Relaxed crystal structures

Tb5Tl3 (I4/mcm), relaxed in r2SCAN:
{"group": "I4/mcm", "cell": {"a": 12.106, "c": 6.231}, "sites": [["Tb", "4b", 0, 0.5, 0.25], ["Tb", "16k", 0.0836, 0.2167, 0], ["Tl", "4a", 0, 0, 0.25], ["Tl", "8h", 0.1597, 0.6597, 0]]}
